Relaxed crystal structures

Ba2PF (P4/nmm), relaxed in r2SCAN:
{"group": "P4/nmm", "origin": 2, "cell": {"a": 5.294, "c": 8.236}, "sites": [["Ba", "2a", 0.75, 0.25, 0], ["Ba", "2b", 0.75, 0.25, 0.5], ["P", "2c", 0.25, 0.25, 0.2149], ["F", "2c", 0.25, 0.25, 0.6049]]}

Ba2PF (P21/c), relaxed in r2SCAN:
{"group": "P2_1/c", "cell": {"a": 7.715, "b": 8.345, "c": 7.524, "beta": 103.44}, "sites": [["P", "4e", 0.3011, 0.0615, 0.1837], ["F", "4e", 0.1269, 0.6506, 0.1174], ["Ba", "4e", 0.0665, 0.3769, 0.2639], ["Ba", "4e", 0.4196, 0.7355, -0.004]]}

Ba2PF (Pnma), relaxed in r2SCAN:
{"group": "Pnma", "cell": {"a": 7.514, "b": 4.467, "c": 14.314}, "sites": [["Ba", "4c", 0.7668, 0.75, 0.0249], ["Ba", "4c", 0.417, 0.25, 0.2427], ["P", "4c", 0.1512, 0.75, 0.1364], ["F", "4c", 0.6709, 0.25, 0.1173]]}

Ba2PF (Pnma), relaxed in r2SCAN:
{"group": "Pnma", "cell": {"a": 15.868, "b": 4.677, "c": 7.254}, "sites": [["Ba", "4c", 0.8054, 0.25, 0.2182], ["Ba", "4c", 0.9714, 0.25, 0.7509], ["P", "4c", 0.137, 0.25, 1.0381], ["F", "4c", 0.9477, 0.25, 0.3913]]}

Ba2PF (Pbca), relaxed in r2SCAN:
{"group": "Pbca", "cell": {"a": 14.997, "b": 8.39, "c": 7.465}, "sites": [["P", "8c", 0.1497, 0.0624, 0.1155], ["F", "8c", 0.067, 0.6528, 0.0918], ["Ba", "8c", 0.0335, 0.3772, 0.2461], ["Ba", "8c", 0.2082, 0.7441, 0.8808]]}

Ba2PF (Cmcm), relaxed in r2SCAN:
{"group": "Cmcm", "cell": {"a": 4.508, "b": 14.484, "c": 7.375}, "sites": [["Ba", "4a", 0, 0, 0], ["Ba", "4c", 0, 0.2767, 0.25], ["P", "4c", 0, 0.6157, 0.25], ["F", "4c", 0, 0.8723, 0.25]]}

Ba2PF (Pnma), relaxed in r2SCAN:
{"group": "Pnma", "cell": {"a": 10.537, "b": 4.655, "c": 10.222}, "sites": [["Ba", "4c", 1.0213, 0.25, 0.6693], ["Ba", "4c", 0.1654, 0.25, 0.0463], ["P", "4c", 0.3251, 0.75, 0.8769], ["F", "4c", 0.9605, 0.25, 0.9112]]}

Ba2PF (Pca21), relaxed in r2SCAN:
{"group": "Pca2_1", "cell": {"a": 8.424, "b": 7.613, "c": 7.419}, "sites": [["P", "4a", 0.0637, 0.2937, 0.1155], ["F", "4a", 0.6584, 0.1724, 0.1255], ["Ba", "4a", 0.3783, 0.0748, 0.224], ["Ba", "4a", 0.7472, 0.4177, 0.8788]]}

Ba2PF (C2/c), relaxed in r2SCAN:
{"group": "C2/c", "cell": {"a": 15.858, "b": 8.166, "c": 7.755, "beta": 103.63}, "sites": [["P", "8f", 0.1445, 0.8278, 0.1565], ["F", "8f", 0.0729, 0.3725, 0.1054], ["Ba", "8f", 0.224, 0.4907, 1.0337], ["Ba", "4e", 0, 0.1235, 0.25], ["Ba", "4e", 0, 0.6159, 0.25]]}

Ba2PF (C2/m), relaxed in r2SCAN:
{"group": "C2/m", "cell": {"a": 14.567, "b": 4.472, "c": 7.422, "beta": 101.72}, "sites": [["Ba", "2a", 0, 0, 0], ["Ba", "2c", 0, 0, 0.5], ["Ba", "4i", 0.2704, 0, 0.263], ["P", "4i", 0.3865, 0, 0.6974], ["F", "4i", 0.8626, 0, 0.1883]]}
